Relaxed structures: Fm-3m Pt(100) on Cmc21 SrBi2Ta2O9(100)

4 cells of Pt(100) on 1 of SrBi2Ta2O9(100), with [01-1] along [001]; the film is strained by −0.6% and −0.9% in the plane and +1.2% along its normal. The learned potential PET-MAD placed the film on the substrate, for up to three pairs of terminations. DFT then relaxed up to 6 Å on each side of the interface, with the rest of the substrate held and the rest of the film rigid, and the same atoms of each slab alone.

The strained slab of Fm-3m Pt(100) alone (Pt24), relaxed in r2SCAN+rVV10:
24
Lattice="5.518 0 0 0 5.5331 0 0 0 23.04" pbc="T T F"
Pt 1.16 0.222 6.617
Pt 3.919 0.222 6.617
Pt 1.159 2.988 6.617
Pt 3.918 2.988 6.617
Pt 2.539 1.604 8.553
Pt 5.298 1.604 8.553
Pt 2.539 4.371 8.553
Pt 5.298 4.371 8.553
Pt 1.159 0.22 10.523
Pt 3.918 0.22 10.523
Pt 1.159 2.986 10.523
Pt 3.917 2.986 10.523
Pt 2.538 1.602 12.508
Pt 5.297 1.602 12.508
Pt 2.538 4.369 12.508
Pt 5.297 4.369 12.508
Pt 1.158 0.218 14.491
Pt 3.917 0.218 14.491
Pt 1.158 2.985 14.491
Pt 3.917 2.985 14.491
Pt 2.539 1.604 16.425
Pt 5.298 1.604 16.425
Pt 2.539 4.371 16.425
Pt 5.298 4.371 16.425
